Relaxed surfaces of RuFe2Co9 (P-3m1)

Miller indices refer to the conventional cell with roughly a = 5.0 Å, c = 6.2 Å. A slab's termination, or an adsorbate's site, needn't be the most stable one. Unless it was free, the lattice is the bulk crystal's, which may come from another functional.

A (0001) slab (18 Co, 4 Fe and 2 Ru atoms, net moment 47.5 μB), relaxed in r2SCAN with the first 8 atoms held:
24
Lattice="5.0459 0 0 -2.523 4.3699 0 0 0 24.7372" pbc="T T F"
Ru 0 0 11.347
Co 2.523 0 11.347
Co -1.261 2.185 11.347
Co 1.261 2.185 11.347
Co 1.273 0.735 13.425
Co 3.773 0.735 13.425
Fe 0 2.913 13.391
Co 2.523 2.9 13.425
Fe 0 2.913 7.197
Co 1.256 0.725 7.29
Co 3.79 0.725 7.29
Co 2.523 2.92 7.29
Co 0 1.474 9.27
Fe 2.523 1.457 9.323
Co -1.246 3.633 9.27
Co 1.246 3.633 9.27
Co 0 1.462 15.436
Co -1.257 3.639 15.436
Co 1.257 3.639 15.436
Fe 2.523 1.457 15.499
Ru 0 0 17.493
Co -1.25 2.192 17.461
Co 1.25 2.192 17.461
Co 0 4.357 17.461

A (0001) slab (18 Co, 4 Fe and 2 Ru atoms, net moment 46.7 μB), relaxed in r2SCAN:
24
Lattice="5.0459 0 0 -2.523 4.3699 0 0 0 24.7562" pbc="T T F"
Fe 2.523 1.457 7.242
Co 0 1.485 7.264
Co -1.237 3.627 7.264
Co 1.237 3.627 7.264
Ru 0 0 9.269
Co 2.523 0.002 9.291
Co 1.263 2.184 9.291
Co 3.783 2.184 9.291
Fe 0 2.913 11.326
Co 1.269 0.733 11.363
Co 3.777 0.733 11.363
Co 2.523 2.904 11.363
Co 0 1.466 13.393
Fe 2.523 1.457 13.43
Co -1.254 3.637 13.393
Co 1.254 3.637 13.393
Ru 0 0 15.487
Co -1.26 2.186 15.466
Co 1.26 2.186 15.466
Co 0 4.368 15.466
Co 1.286 0.742 17.493
Co 3.76 0.742 17.493
Fe 0 2.913 17.515
Co 2.523 2.885 17.493

A (10-11) slab (54 Co, 12 Fe and 6 Ru atoms, net moment 143.3 μB), relaxed in r2SCAN:
72
Lattice="5.0459 0 0 0 15.1387 0 0 0 25.1244" pbc="T T F"
Co 1.21 14.169 7.41
Co 3.836 14.169 7.41
Fe 2.523 0.975 7.86
Fe 0 8.26 7.917
Co 0 1.044 7.979
Co 2.523 8.608 8.086
Co 1.198 10.493 8.442
Co 3.848 10.493 8.442
Co 1.297 3.01 8.493
Co 3.749 3.01 8.493
Ru 0 5.116 8.928
Co 0 12.604 8.897
Ru 2.523 12.606 8.864
Co 2.523 5.089 8.999
Co 1.283 7.147 9.6
Co 3.763 7.147 9.6
Co 1.269 14.728 9.632
Co 3.777 14.728 9.632
Co 0 9.205 10.143
Co 2.523 1.678 10.197
Fe 0 1.655 10.271
Fe 2.523 9.262 10.288
Co 1.259 11.369 10.722
Co 3.787 11.369 10.722
Co 1.241 3.789 10.763
Co 3.805 3.789 10.763
Co 0 5.885 11.347
Fe 0 13.448 11.338
Co 2.523 13.44 11.338
Fe 2.523 5.866 11.36
Co 1.261 0.382 12.003
Co 3.785 0.382 12.003
Co 1.27 7.948 11.982
Co 3.776 7.948 11.982
Ru 0 10.082 12.539
Co 0 2.506 12.564
Ru 2.523 2.535 12.586
Co 2.523 10.11 12.56
Co 1.253 4.669 13.143
Co 3.793 4.669 13.143
Co 1.262 12.235 13.121
Co 3.784 12.235 13.121
Co 2.523 6.732 13.777
Fe 0 6.75 13.764
Co 0 14.315 13.786
Fe 2.523 14.307 13.787
Co 1.264 1.247 14.402
Co 3.782 1.247 14.402
Co 1.282 8.828 14.361
Co 3.764 8.828 14.361
Fe 0 3.355 14.836
Co 0 10.938 14.928
Fe 2.523 10.962 14.853
Co 2.523 3.411 14.981
Co 1.24 5.469 15.524
Co 3.806 5.469 15.524
Co 1.254 13.027 15.492
Co 3.792 13.027 15.492
Co 0 7.528 16.126
Co 2.523 0.012 16.227
Ru 2.523 7.5 16.196
Ru 0 0.011 16.26
Co 1.226 9.607 16.632
Co 3.82 9.607 16.632
Co 1.325 2.124 16.682
Co 3.721 2.124 16.682
Co 0 4.009 17.039
Co 2.523 11.573 17.145
Fe 2.523 4.357 17.207
Fe 0 11.642 17.265
Co 1.313 13.586 17.715
Co 3.733 13.586 17.715

A (10-10) slab (54 Co, 12 Fe and 6 Ru atoms, net moment 142.8 μB), relaxed in r2SCAN:
72
Lattice="5.0459 0 0 0 12.361 0 0 0 27.5297" pbc="T T F"
Co 1.238 11.954 7.546
Co 3.808 11.954 7.546
Co 2.523 3.489 8.036
Fe 0 3.827 7.992
Co 2.523 9.925 8.382
Fe 0 9.983 8.367
Co 1.202 1.683 8.69
Co 3.844 1.683 8.69
Co 1.249 7.922 8.683
Co 3.797 7.922 8.683
Ru 2.523 5.759 9.005
Co 0 5.893 9.199
Co 0 12.041 9.679
Ru 2.523 12.08 9.657
Co 1.248 3.836 10.056
Co 3.798 3.836 10.056
Co 1.254 10.042 10.504
Co 3.792 10.042 10.504
Fe 0 7.991 10.725
Co 2.523 7.983 10.707
Fe 0 1.836 10.92
Co 2.523 1.889 10.927
Co 1.277 5.964 11.296
Co 3.769 5.964 11.296
Co 1.265 12.264 11.853
Co 3.78 12.264 11.853
Co 0 3.978 12.209
Fe 2.523 4.022 12.231
Co 0 10.243 12.591
Fe 2.523 10.274 12.595
Co 1.277 8.205 12.808
Co 3.769 8.205 12.808
Co 1.272 2.03 13.117
Co 3.774 2.03 13.117
Ru 0 6.148 13.476
Co 2.523 6.157 13.49
Co 2.523 0.023 14.04
Ru 0 0.033 14.054
Co 1.272 4.151 14.413
Co 3.774 4.151 14.413
Co 1.277 10.336 14.722
Co 3.769 10.336 14.722
Co 0 8.298 14.939
Fe 2.523 8.268 14.934
Co 0 2.202 15.32
Fe 2.523 2.158 15.298
Co 1.265 6.277 15.677
Co 3.78 6.277 15.677
Co 1.277 0.216 16.234
Co 3.769 0.216 16.234
Fe 0 4.345 16.61
Co 2.523 4.292 16.603
Fe 0 10.55 16.805
Co 2.523 10.558 16.823
Co 1.254 8.5 17.025
Co 3.792 8.5 17.025
Co 1.248 2.345 17.473
Co 3.798 2.345 17.473
Co 0 6.501 17.85
Ru 2.523 6.462 17.873
Co 0 0.287 18.33
Ru 2.523 0.422 18.525
Co 1.202 4.498 18.839
Co 3.844 4.498 18.839
Co 1.249 10.62 18.847
Co 3.797 10.62 18.847
Co 2.523 8.616 19.147
Fe 0 8.558 19.163
Fe 0 2.353 19.537
Co 2.523 2.691 19.494
Co 1.238 6.588 19.984
Co 3.808 6.588 19.984
